Relaxed structures from a DFT study of Cl substituting for Ti at the (101) twin boundary in C54 TiSi2

They can include metastable forms and reference structures, such as a clean host or a free molecule. Learned potentials proposed many of the starting structures, and made any amorphous part.

A periodic cell (ClSi112Ti55), relaxed in r2SCAN with the first 20 atoms held:
168
Lattice="8.228 4.885 0 -8.228 4.885 0 0 0 28.9399" pbc="T T T"
Si 2.457 2.661 0
Ti -3.067 2.868 0
Si -0.41 2.869 0
Si -6.571 5.103 0
Si 1.657 5.103 0
Si -3.704 5.312 0
Ti -1.047 5.31 0
Si 4.524 5.312 0
Ti 7.181 5.31 0
Si 2.457 7.546 0
Ti -3.067 7.753 0
Si -0.41 7.754 0
Ti 1.037 1.695 1.979
Ti -5.151 4.137 1.979
Ti 3.077 4.137 1.979
Ti 1.037 6.58 1.979
Ti 1.037 1.695 26.961
Ti -5.151 4.137 26.961
Ti 3.077 4.137 26.961
Ti 1.037 6.58 26.961
Si 0.291 4.133 2.035
Si -4.407 6.575 2.032
Si 3.822 6.576 2.033
Si 0.288 9.019 2.035
Si -1.763 1.704 2.064
Si -2.355 4.146 2.065
Si 5.876 4.147 2.063
Si -1.763 6.588 2.064
Si -0.31 0.536 4.121
Si -3.815 2.978 4.117
Ti -1.034 2.976 4.126
Si 1.755 2.958 4.094
Si 4.42 2.976 4.114
Si -5.879 5.399 4.093
Ti -3.091 5.418 4.125
Si -0.317 5.418 4.115
Si 2.346 5.398 4.09
Ti 5.135 5.418 4.122
Si 1.756 7.844 4.089
Ti -1.034 7.86 4.125
Si -2.372 1.815 6.19
Si 0.294 1.805 6.181
Si -4.416 4.241 6.179
Ti 1.013 4.245 6.179
Si 3.794 4.242 6.173
Si -1.765 4.254 6.202
Si 6.457 4.259 6.18
Ti -5.138 6.688 6.174
Si -2.365 6.696 6.199
Si 0.315 6.681 6.164
Ti 3.074 6.685 6.172
Ti 1.023 9.127 6.17
Si 4.341 5.529 8.225
Si -6.385 5.609 8.179
Si -0.391 7.938 8.172
Si 2.367 7.967 8.247
Ti -1.054 0.645 8.264
Ti -3.106 3.059 8.28
Si -0.318 3.081 8.272
Si 2.342 3.117 8.254
Ti 5.13 3.082 8.304
Si -3.795 5.51 8.276
Ti -1.046 5.506 8.292
Si 1.713 5.541 8.267
Si 0.58 9.297 9.886
Si 5.607 4.571 10.224
Ti 1.003 1.909 10.346
Si -1.991 6.632 10.322
Si -1.693 1.89 10.403
Ti -5.135 4.344 10.356
Si -2.362 4.256 10.379
Si 0.239 4.352 10.378
Ti 2.997 4.357 10.364
Si -4.469 6.824 10.372
Ti 1.012 6.809 10.371
Si 3.794 6.771 10.364
Cl -0.709 8.26 11.487
Si 1.725 3.184 12.441
Si -5.968 5.611 12.408
Si -3.8 3.193 12.464
Ti -1.056 3.192 12.509
Si 4.345 3.201 12.48
Ti -3.098 5.617 12.472
Si -0.377 5.628 12.498
Si 2.29 5.614 12.454
Ti 5.116 5.662 12.541
Si 1.952 8.042 12.495
Si -0.306 0.811 12.653
Si 6.59 4.56 14.379
Si -2.389 7.109 14.412
Ti 3.06 2.016 14.478
Si -2.411 2.237 14.509
Ti -7.148 4.502 14.52
Si -4.501 4.473 14.491
Ti 1.037 4.502 14.508
Si 3.695 4.46 14.501
Si -1.655 4.678 14.479
Si 0.43 6.949 14.479
Ti 3.113 6.899 14.496
Si 0.422 2.076 14.554
Ti 5.168 5.643 16.446
Ti -1.03 8.098 16.44
Si -0.297 0.767 16.528
Si -3.796 3.21 16.529
Ti -1.016 3.223 16.484
Si 4.429 3.198 16.506
Ti -3.054 5.654 16.463
Si -0.265 5.669 16.533
Si 1.784 3.205 16.566
Si -5.855 5.646 16.565
Si 2.365 5.642 16.565
Si 1.782 8.082 16.559
Si -1.743 1.944 18.579
Ti 1.041 1.923 18.616
Ti -5.124 4.36 18.617
Si -2.338 4.393 18.581
Si 0.322 4.367 18.616
Ti 3.106 4.361 18.614
Si 5.887 4.39 18.571
Si -4.4 6.801 18.608
Si -1.741 6.837 18.573
Ti 1.052 6.807 18.622
Si 3.83 6.8 18.608
Si 0.326 9.247 18.613
Ti -1.016 0.654 20.657
Ti -3.075 3.098 20.657
Si -0.299 3.096 20.68
Si 2.375 3.079 20.687
Ti 5.156 3.099 20.655
Si -6.464 5.521 20.687
Si -3.79 5.54 20.68
Ti -1.014 5.542 20.658
Si 1.765 5.52 20.69
Si 4.439 5.539 20.679
Si -0.298 7.982 20.677
Si 2.375 7.964 20.689
Si -2.353 1.826 22.741
Si 0.32 1.81 22.748
Si -4.415 4.252 22.748
Si -1.743 4.269 22.741
Si 3.812 4.252 22.747
Si 6.485 4.269 22.741
Si -2.353 6.711 22.74
Si 0.321 6.695 22.749
Ti 1.037 4.25 22.771
Ti -5.133 6.693 22.772
Ti 3.096 6.693 22.773
Ti 1.037 9.136 22.771
Si -0.301 0.544 24.814
Si -3.803 2.987 24.816
Ti -1.025 2.984 24.814
Si 1.765 2.957 24.85
Si 4.425 2.987 24.815
Si -5.87 5.4 24.849
Ti -3.078 5.428 24.812
Si -0.3 5.429 24.814
Si 2.358 5.4 24.849
Ti 5.149 5.427 24.813
Si 1.766 7.842 24.849
Ti -1.024 7.869 24.814
Si -1.757 1.706 26.873
Si -2.354 4.149 26.874
Si 0.291 4.136 26.904
Si 5.874 4.149 26.874
Si -4.402 6.578 26.903
Si -1.757 6.592 26.874
Si 3.825 6.578 26.903
Si 0.291 9.021 26.903

A periodic cell (ClSi112Ti55), relaxed in r2SCAN with the first 20 atoms held:
168
Lattice="8.228 4.885 0 -8.228 4.885 0 0 0 28.9399" pbc="T T T"
Si 2.457 2.661 0
Ti -3.067 2.868 0
Si -0.41 2.869 0
Si -6.571 5.103 0
Si 1.657 5.103 0
Si -3.704 5.312 0
Ti -1.047 5.31 0
Si 4.524 5.312 0
Ti 7.181 5.31 0
Si 2.457 7.546 0
Ti -3.067 7.753 0
Si -0.41 7.754 0
Ti 1.037 1.695 1.979
Ti -5.151 4.137 1.979
Ti 3.077 4.137 1.979
Ti 1.037 6.58 1.979
Ti 1.037 1.695 26.961
Ti -5.151 4.137 26.961
Ti 3.077 4.137 26.961
Ti 1.037 6.58 26.961
Si 0.292 4.135 2.032
Si -4.405 6.577 2.032
Si 3.823 6.577 2.032
Si 0.292 9.02 2.031
Si -1.762 1.706 2.061
Si -2.352 4.148 2.061
Si 5.876 4.148 2.061
Si -1.762 6.591 2.06
Si -0.308 0.54 4.112
Si -3.806 2.983 4.116
Ti -1.027 2.981 4.116
Si 1.765 2.957 4.084
Si 4.421 2.984 4.115
Si -5.877 5.398 4.084
Ti -3.088 5.423 4.115
Si -0.308 5.425 4.115
Si 2.352 5.399 4.083
Ti 5.141 5.425 4.115
Si 1.763 7.84 4.086
Ti -1.026 7.866 4.114
Si -2.359 1.822 6.182
Si 0.317 1.803 6.167
Si -4.432 4.246 6.173
Ti 1.026 4.246 6.159
Si 3.802 4.248 6.176
Si -1.756 4.264 6.183
Si 6.472 4.26 6.18
Ti -5.137 6.689 6.156
Si -2.36 6.705 6.178
Si 0.313 6.689 6.175
Ti 3.09 6.686 6.156
Ti 1.023 9.13 6.157
Ti -1.015 0.649 8.248
Si -0.308 3.089 8.228
Si 2.356 3.086 8.23
Ti 5.146 3.087 8.247
Si -6.466 5.508 8.234
Si -3.796 5.528 8.233
Si 1.749 5.523 8.239
Si 4.425 5.533 8.241
Si -0.299 7.971 8.237
Si 2.361 7.955 8.237
Ti -3.09 3.094 8.256
Ti -1.033 5.536 8.266
Ti 1.044 1.903 10.306
Si -1.767 1.95 10.308
Ti -5.158 4.357 10.313
Si -2.383 4.386 10.34
Si 0.27 4.356 10.278
Ti 3.086 4.359 10.318
Si 5.934 4.396 10.27
Si -4.471 6.772 10.274
Si -1.763 6.828 10.343
Ti 1.02 6.795 10.323
Si 3.807 6.814 10.303
Si 0.322 9.239 10.309
Si 4.609 3.202 12.118
Si 1.523 3.324 12.234
Ti 5.167 5.644 12.345
Si -0.27 0.776 12.388
Si -3.875 3.217 12.431
Ti -1.117 3.196 12.431
Si -0.292 5.631 12.424
Si -5.825 5.653 12.444
Si 2.389 5.681 12.394
Ti -1.001 8.098 12.439
Si 1.759 8.121 12.364
Ti -3.048 5.641 12.467
Si 0.2 2.011 14.467
Si -2.511 2.162 14.469
Cl 3.043 3.036 14.479
Ti -7.218 4.476 14.469
Ti 1.059 4.454 14.469
Si -4.597 4.643 14.469
Si -1.689 4.581 14.469
Si 6.567 4.687 14.469
Si 4.155 4.866 14.469
Si 0.398 6.907 14.469
Si -2.206 7.02 14.468
Ti 3.034 7.009 14.469
Si -0.268 0.776 16.549
Si -3.875 3.216 16.509
Ti -1.117 3.196 16.507
Si -5.828 5.648 16.497
Ti -3.048 5.641 16.471
Si -0.294 5.631 16.514
Si 2.391 5.683 16.546
Ti -1.003 8.098 16.499
Ti 5.167 5.644 16.594
Si 1.758 8.12 16.575
Si 1.52 3.333 16.709
Si 4.61 3.203 16.827
Si -1.767 1.95 18.631
Ti 1.044 1.903 18.632
Ti -5.158 4.356 18.627
Si -2.383 4.385 18.599
Ti 3.085 4.359 18.621
Si -1.764 6.828 18.596
Ti 1.019 6.795 18.616
Si 3.806 6.814 18.636
Si 0.322 9.239 18.631
Si 0.268 4.356 18.663
Si 5.933 4.396 18.669
Si -4.473 6.773 18.667
Ti -1.016 0.648 20.692
Ti -3.09 3.094 20.683
Si -0.308 3.088 20.712
Si 2.356 3.086 20.709
Ti 5.146 3.087 20.693
Si -6.467 5.509 20.705
Si -3.796 5.528 20.707
Ti -1.034 5.536 20.674
Si 1.748 5.523 20.7
Si 4.425 5.532 20.699
Si -0.3 7.971 20.702
Si 2.36 7.955 20.703
Si -2.36 1.822 22.758
Si 0.316 1.804 22.773
Si -4.432 4.246 22.767
Ti 1.026 4.246 22.78
Si 3.802 4.248 22.764
Si -1.756 4.264 22.757
Si 6.472 4.259 22.76
Ti -5.138 6.689 22.784
Si -2.36 6.705 22.762
Si 0.313 6.689 22.765
Ti 3.089 6.686 22.783
Ti 1.023 9.13 22.783
Si -0.308 0.54 24.828
Si -3.806 2.983 24.824
Ti -1.027 2.981 24.824
Si 4.422 2.983 24.825
Ti -3.088 5.423 24.825
Si -0.308 5.425 24.825
Ti 5.141 5.424 24.824
Ti -1.026 7.865 24.825
Si 1.764 2.957 24.856
Si -5.877 5.399 24.856
Si 2.352 5.399 24.857
Si 1.763 7.841 24.855
Si -1.761 1.706 26.879
Si -2.353 4.148 26.878
Si 0.292 4.135 26.908
Si 5.875 4.147 26.879
Si -4.406 6.578 26.908
Si -1.761 6.59 26.879
Si 3.823 6.578 26.908
Si 0.292 9.02 26.909

A periodic cell (ClSi112Ti55), relaxed in r2SCAN with the first 20 atoms held:
168
Lattice="8.228 4.885 0 -8.228 4.885 0 0 0 28.9399" pbc="T T T"
Si 2.457 2.661 0
Ti -3.067 2.868 0
Si -0.41 2.869 0
Si -6.571 5.103 0
Si 1.657 5.103 0
Si -3.704 5.312 0
Ti -1.047 5.31 0
Si 4.524 5.312 0
Ti 7.181 5.31 0
Si 2.457 7.546 0
Ti -3.067 7.753 0
Si -0.41 7.754 0
Ti 1.037 1.695 1.979
Ti -5.151 4.137 1.979
Ti 3.077 4.137 1.979
Ti 1.037 6.58 1.979
Ti 1.037 1.695 26.961
Ti -5.151 4.137 26.961
Ti 3.077 4.137 26.961
Ti 1.037 6.58 26.961
Si 0.291 4.134 2.037
Si -4.405 6.577 2.036
Si 3.823 6.577 2.036
Si 0.289 9.019 2.037
Si -1.761 1.704 2.064
Si -2.355 4.146 2.066
Si 5.874 4.147 2.066
Si -1.76 6.589 2.065
Si -0.308 0.536 4.124
Si -3.812 2.98 4.125
Ti -1.031 2.976 4.126
Si 1.76 2.956 4.094
Si 4.417 2.98 4.123
Si -5.876 5.396 4.093
Ti -3.087 5.421 4.128
Si -0.31 5.42 4.123
Si 2.352 5.396 4.095
Ti 5.141 5.42 4.128
Si 1.759 7.84 4.091
Ti -1.031 7.861 4.126
Si -2.368 1.819 6.198
Si 0.308 1.798 6.185
Si -4.418 4.244 6.19
Ti 1.023 4.24 6.18
Si 3.8 4.247 6.191
Si -1.758 4.255 6.198
Si 6.461 4.261 6.188
Ti -5.139 6.687 6.172
Si -2.362 6.696 6.2
Si 0.316 6.68 6.184
Ti 3.08 6.688 6.179
Ti 1.029 9.122 6.169
Si -6.436 5.546 8.227
Si -0.382 7.938 8.224
Ti -1.042 0.639 8.266
Ti -3.097 3.082 8.284
Si -0.315 3.075 8.254
Si 2.362 3.082 8.26
Ti 5.14 3.085 8.291
Si -3.797 5.528 8.268
Ti -1.036 5.515 8.287
Si 1.739 5.523 8.269
Si 4.416 5.517 8.27
Si 2.363 7.956 8.262
Si 0.444 9.28 10.054
Ti 1.015 1.893 10.345
Si 0.296 4.327 10.317
Ti -5.117 4.358 10.336
Si -2.34 4.38 10.349
Ti 3.061 4.35 10.339
Si 3.831 6.771 10.336
Si -1.76 1.936 10.357
Si 5.846 4.366 10.374
Si -4.393 6.807 10.354
Si -1.746 6.803 10.408
Ti 1.039 6.813 10.404
Si 1.763 3.179 12.406
Si 4.412 3.202 12.444
Si -0.346 5.55 12.359
Si -5.924 5.645 12.401
Si 2.299 5.601 12.424
Si 2.261 8.062 12.393
Si -0.394 0.809 12.486
Si -3.617 3.21 12.458
Ti -1.033 3.189 12.487
Ti -3.08 5.639 12.486
Ti 5.157 5.642 12.494
Cl -0.056 8.051 12.55
Ti -7.171 4.433 14.427
Si 6.545 4.619 14.438
Si -1.604 4.752 14.449
Si -2.403 7.123 14.442
Si 0.417 2.027 14.464
Ti 3.072 2.029 14.468
Si -2.432 2.231 14.499
Si -4.489 4.481 14.49
Ti 1.032 4.488 14.465
Si 3.71 4.467 14.469
Ti 3.097 6.913 14.483
Si 0.496 6.846 14.82
Ti -1.029 3.206 16.435
Si -0.294 0.758 16.499
Si -3.8 3.211 16.522
Si 1.75 3.206 16.532
Si 4.409 3.201 16.5
Ti -3.073 5.647 16.471
Si 2.356 5.645 16.546
Ti 5.146 5.648 16.462
Ti -1.052 8.09 16.46
Si -5.847 5.667 16.553
Si 1.821 8.138 16.584
Si -0.361 5.615 16.668
Si -1.748 1.948 18.566
Ti 1.034 1.916 18.597
Ti -5.135 4.366 18.61
Si -2.354 4.387 18.584
Si 0.341 4.351 18.644
Ti 3.091 4.364 18.601
Si 5.873 4.394 18.576
Si -4.411 6.806 18.604
Si -1.768 6.838 18.595
Ti 1.044 6.807 18.622
Si 3.827 6.803 18.611
Si 0.303 9.243 18.606
Ti -1.026 0.653 20.652
Ti -3.08 3.094 20.656
Si -0.314 3.086 20.689
Si 2.369 3.079 20.679
Ti 5.147 3.097 20.656
Si -6.474 5.524 20.681
Si -3.802 5.536 20.678
Ti -1.023 5.535 20.659
Si 1.762 5.525 20.692
Si 4.428 5.537 20.678
Si -0.303 7.979 20.678
Si 2.365 7.966 20.685
Si -2.359 1.824 22.74
Si 0.317 1.807 22.748
Si -4.421 4.252 22.748
Si -1.751 4.268 22.741
Si 3.807 4.251 22.748
Si 6.48 4.269 22.738
Si -2.358 6.71 22.739
Si 0.314 6.693 22.747
Ti 1.032 4.248 22.769
Ti -5.139 6.693 22.767
Ti 3.091 6.692 22.77
Ti 1.032 9.134 22.768
Si -0.304 0.542 24.815
Si -3.806 2.986 24.815
Ti -1.027 2.983 24.813
Si 1.762 2.957 24.848
Si 4.421 2.986 24.815
Si -5.872 5.4 24.847
Ti -3.082 5.426 24.812
Si -0.303 5.428 24.813
Si 2.356 5.4 24.848
Ti 5.146 5.425 24.812
Si 1.762 7.842 24.848
Ti -1.028 7.869 24.812
Si -1.758 1.707 26.873
Si -2.355 4.149 26.873
Si 0.29 4.136 26.903
Si 5.873 4.149 26.874
Si -4.403 6.578 26.903
Si -1.758 6.592 26.873
Si 3.825 6.578 26.903
Si 0.291 9.021 26.903

A periodic cell (ClSi112Ti55), relaxed in r2SCAN with the first 20 atoms held:
168
Lattice="8.228 4.885 0 -8.228 4.885 0 0 0 28.9399" pbc="T T T"
Si 2.457 2.661 0
Ti -3.067 2.868 0
Si -0.41 2.869 0
Si -6.571 5.103 0
Si 1.657 5.103 0
Si -3.704 5.312 0
Ti -1.047 5.31 0
Si 4.524 5.312 0
Ti 7.181 5.31 0
Si 2.457 7.546 0
Ti -3.067 7.753 0
Si -0.41 7.754 0
Ti 1.037 1.695 1.979
Ti -5.151 4.137 1.979
Ti 3.077 4.137 1.979
Ti 1.037 6.58 1.979
Ti 1.037 1.695 26.961
Ti -5.151 4.137 26.961
Ti 3.077 4.137 26.961
Ti 1.037 6.58 26.961
Si 0.291 4.133 2.034
Si -4.408 6.574 2.029
Si 3.822 6.575 2.032
Si 0.29 9.019 2.034
Si -1.761 1.701 2.063
Si -2.353 4.144 2.064
Si 5.877 4.145 2.061
Si -1.761 6.587 2.063
Si -0.304 0.531 4.123
Si -3.808 2.973 4.115
Ti -1.026 2.97 4.122
Si 1.761 2.95 4.091
Si 4.428 2.969 4.105
Si -5.874 5.393 4.092
Ti -3.087 5.413 4.123
Si -0.311 5.417 4.122
Si 2.344 5.395 4.085
Ti 5.142 5.413 4.119
Si 1.754 7.839 4.088
Ti -1.028 7.857 4.123
Si 3.792 4.223 6.144
Si -2.359 1.811 6.183
Si 0.312 1.793 6.186
Si -4.414 4.234 6.178
Si -1.759 4.246 6.192
Ti 1.02 4.232 6.172
Si 6.473 4.254 6.186
Ti -5.138 6.675 6.172
Si -2.355 6.69 6.193
Si 0.31 6.679 6.179
Ti 3.072 6.682 6.162
Ti 1.031 9.12 6.172
Si 4.318 5.54 8.133
Si -6.418 5.536 8.235
Si 1.728 5.505 8.248
Ti -1.022 0.64 8.269
Ti -3.091 3.061 8.278
Si -0.298 3.071 8.269
Si 2.358 3.071 8.261
Ti 5.144 3.077 8.275
Si -3.795 5.509 8.257
Ti -1.025 5.489 8.276
Si -0.365 7.935 8.268
Si 2.352 7.958 8.259
Si 5.56 4.739 10.065
Si 0.524 9.236 10.108
Ti -5.097 4.354 10.342
Ti 1.066 6.751 10.32
Si 3.784 6.793 10.345
Ti 1.021 1.876 10.363
Si -1.662 1.994 10.362
Si -2.387 4.313 10.369
Si 0.282 4.327 10.371
Ti 3.047 4.347 10.36
Si -1.74 6.63 10.402
Si -4.295 6.812 10.355
Cl -1.432 8.725 11.802
Si -3.845 3.177 12.448
Si 1.678 3.195 12.446
Si -5.865 5.598 12.403
Si 2.327 5.636 12.438
Si -0.363 5.752 12.418
Si 1.77 8.051 12.432
Ti -1.054 3.226 12.527
Si 4.152 3.16 12.505
Ti -3.105 5.615 12.497
Ti 5.164 5.604 12.484
Si -0.157 0.887 12.633
Si -2.38 7.159 14.424
Ti 3.048 2.032 14.503
Si -2.478 2.226 14.495
Ti -7.159 4.526 14.514
Si -4.509 4.471 14.492
Ti 1.039 4.546 14.494
Si 3.73 4.493 14.527
Si -1.662 4.714 14.473
Si 6.592 4.667 14.538
Ti 3.077 6.913 14.497
Si 0.383 6.982 14.475
Si 0.425 2.119 14.586
Si -3.815 3.227 16.532
Ti -1.042 3.233 16.474
Si 4.426 3.218 16.529
Ti -3.07 5.671 16.456
Si -0.28 5.676 16.527
Ti 5.141 5.67 16.512
Ti -1.037 8.106 16.487
Si -0.296 0.782 16.558
Si 1.776 3.235 16.57
Si -5.865 5.666 16.576
Si 2.347 5.669 16.572
Si 1.766 8.103 16.566
Ti 1.033 1.941 18.623
Si -1.756 1.96 18.592
Ti -5.14 4.377 18.626
Si -2.355 4.406 18.583
Si 0.304 4.379 18.619
Ti 3.093 4.377 18.622
Si 5.878 4.4 18.597
Si -4.414 6.817 18.621
Si -1.756 6.843 18.59
Ti 1.033 6.823 18.627
Si 3.818 6.819 18.621
Si 0.315 9.262 18.631
Ti -1.024 0.666 20.668
Ti -3.085 3.111 20.667
Si -0.307 3.107 20.687
Si 2.364 3.092 20.694
Ti 5.144 3.107 20.669
Si -6.474 5.535 20.695
Si 1.754 5.535 20.695
Si -3.801 5.55 20.685
Ti -1.027 5.55 20.665
Si 4.426 5.55 20.688
Si -0.309 7.991 20.69
Si 2.364 7.977 20.696
Si -2.359 1.833 22.747
Si -1.751 4.276 22.747
Si 6.477 4.276 22.748
Si -2.36 6.718 22.747
Si 0.312 1.818 22.754
Si -4.422 4.261 22.755
Ti 1.029 4.258 22.776
Si 3.805 4.261 22.755
Ti -5.139 6.702 22.777
Si 0.313 6.703 22.755
Ti 3.089 6.701 22.777
Ti 1.029 9.144 22.777
Si -0.304 0.549 24.819
Si -3.808 2.992 24.819
Ti -1.029 2.989 24.817
Si 4.42 2.992 24.819
Ti -3.083 5.432 24.817
Si -0.304 5.434 24.818
Ti 5.144 5.432 24.817
Ti -1.028 7.874 24.818
Si 1.762 2.963 24.852
Si -5.875 5.406 24.852
Si 2.353 5.405 24.852
Si 1.762 7.848 24.853
Si -1.759 1.708 26.875
Si 0.29 4.137 26.905
Si -2.354 4.15 26.875
Si 5.874 4.151 26.875
Si -4.403 6.579 26.905
Si -1.759 6.594 26.876
Si 3.825 6.579 26.904
Si 0.289 9.022 26.905

A periodic cell (ClSi112Ti55), relaxed in r2SCAN with the first 20 atoms held:
168
Lattice="8.228 4.885 0 -8.228 4.885 0 0 0 28.9399" pbc="T T T"
Si 2.457 2.661 0
Ti -3.067 2.868 0
Si -0.41 2.869 0
Si -6.571 5.103 0
Si 1.657 5.103 0
Si -3.704 5.312 0
Ti -1.047 5.31 0
Si 4.524 5.312 0
Ti 7.181 5.31 0
Si 2.457 7.546 0
Ti -3.067 7.753 0
Si -0.41 7.754 0
Ti 1.037 1.695 1.979
Ti -5.151 4.137 1.979
Ti 3.077 4.137 1.979
Ti 1.037 6.58 1.979
Ti 1.037 1.695 26.961
Ti -5.151 4.137 26.961
Ti 3.077 4.137 26.961
Ti 1.037 6.58 26.961
Si 0.294 4.134 2.033
Si -4.404 6.576 2.032
Si 3.824 6.576 2.034
Si 0.292 9.019 2.033
Si -1.758 1.704 2.063
Si -2.352 4.146 2.063
Si 5.878 4.147 2.062
Si -1.76 6.589 2.062
Si -0.3 0.537 4.12
Si -3.8 2.978 4.118
Ti -1.021 2.975 4.122
Si 1.77 2.953 4.086
Si 4.429 2.979 4.111
Si -5.871 5.394 4.086
Ti -3.081 5.417 4.12
Si -0.305 5.42 4.116
Si 2.357 5.395 4.087
Ti 5.148 5.421 4.123
Si 1.767 7.837 4.083
Ti -1.021 7.861 4.117
Si -2.356 1.818 6.195
Si 0.323 1.798 6.185
Si -4.407 4.238 6.177
Ti 1.034 4.238 6.161
Si 3.812 4.241 6.172
Si -1.745 4.255 6.194
Si 6.48 4.266 6.181
Ti -5.122 6.681 6.156
Si -2.34 6.692 6.178
Si 0.327 6.681 6.173
Ti 3.093 6.685 6.162
Ti 1.041 9.123 6.153
Si 2.373 3.075 8.229
Ti 5.157 3.071 8.248
Si -6.409 5.523 8.205
Si 1.744 5.51 8.239
Si 4.408 5.519 8.243
Si -0.342 7.944 8.213
Si 2.373 7.954 8.247
Ti -1.016 0.638 8.271
Ti -3.076 3.075 8.291
Si -0.295 3.089 8.254
Si -3.775 5.518 8.251
Ti -1.026 5.524 8.28
Si 0.499 9.242 10.089
Si 5.704 4.414 10.233
Ti 1.067 1.912 10.29
Ti -5.08 4.343 10.32
Ti 3.033 4.35 10.327
Si 0.276 4.359 10.345
Si -4.368 6.803 10.315
Ti 1.074 6.782 10.312
Si 3.824 6.773 10.342
Si -1.722 1.94 10.388
Si -2.329 4.406 10.357
Si -1.683 6.858 10.419
Si 0.108 1.151 12.393
Si 1.775 3.228 12.401
Si 4.306 3.171 12.409
Si -5.781 5.588 12.386
Si 2.331 5.625 12.417
Si -0.349 5.789 12.414
Si 1.897 8.024 12.395
Si -3.807 3.183 12.461
Ti -1.07 3.286 12.506
Ti -3.071 5.637 12.494
Ti 5.181 5.603 12.456
Cl -0.945 9.059 12.572
Ti -7.221 4.487 14.439
Ti 3.042 2.04 14.48
Si -2.455 2.155 14.508
Si -4.532 4.473 14.497
Ti 1.026 4.494 14.478
Si 3.737 4.484 14.482
Si -1.674 4.694 14.502
Si 0.4 6.917 14.526
Ti 3.078 6.908 14.49
Si -2.417 7.108 14.474
Si 0.353 2.06 14.586
Si 6.306 4.63 14.72
Si -3.851 3.223 16.54
Ti -1.077 3.205 16.494
Si 4.403 3.208 16.53
Si -0.308 5.637 16.54
Ti -3.103 5.652 16.485
Ti -1.049 8.074 16.508
Si -0.354 0.753 16.564
Si 1.736 3.218 16.562
Si -5.898 5.661 16.557
Si 2.319 5.658 16.562
Ti 5.066 5.683 16.61
Si 1.741 8.105 16.551
Ti 1.007 1.926 18.619
Si -1.786 1.95 18.618
Ti -5.174 4.374 18.621
Si -2.383 4.392 18.602
Si 0.283 4.364 18.629
Ti 3.071 4.369 18.622
Si 5.857 4.379 18.626
Si -4.441 6.807 18.625
Si -1.782 6.826 18.607
Ti 1.008 6.814 18.624
Si 3.782 6.819 18.647
Si 0.291 9.249 18.631
Ti -1.039 0.656 20.68
Ti -3.107 3.101 20.682
Si -0.327 3.097 20.697
Si 2.345 3.087 20.695
Ti 5.122 3.094 20.682
Si -6.493 5.532 20.698
Si -3.821 5.54 20.689
Ti -1.043 5.539 20.673
Si 1.738 5.532 20.698
Si 4.408 5.54 20.699
Si -0.33 7.98 20.696
Si 2.341 7.974 20.702
Si -2.372 1.825 22.755
Si 0.301 1.813 22.759
Si -4.437 4.257 22.761
Si -1.765 4.268 22.753
Ti 1.016 4.252 22.78
Si 3.79 4.256 22.762
Si 6.463 4.268 22.755
Ti -5.152 6.698 22.777
Si -2.372 6.71 22.754
Si 0.301 6.697 22.759
Ti 3.077 6.697 22.78
Ti 1.013 9.139 22.78
Si -0.313 0.546 24.823
Si -3.814 2.987 24.821
Ti -1.035 2.986 24.82
Si 4.414 2.987 24.822
Ti -3.092 5.427 24.822
Si -0.313 5.431 24.822
Ti 5.135 5.426 24.823
Ti -1.034 7.871 24.821
Si 1.756 2.961 24.854
Si -5.883 5.403 24.854
Si 2.345 5.402 24.854
Si 1.756 7.846 24.853
Si -1.761 1.706 26.877
Si -2.356 4.149 26.877
Si 0.289 4.136 26.906
Si 5.872 4.149 26.877
Si -4.406 6.579 26.907
Si -1.761 6.592 26.877
Si 3.822 6.579 26.907
Si 0.289 9.021 26.906
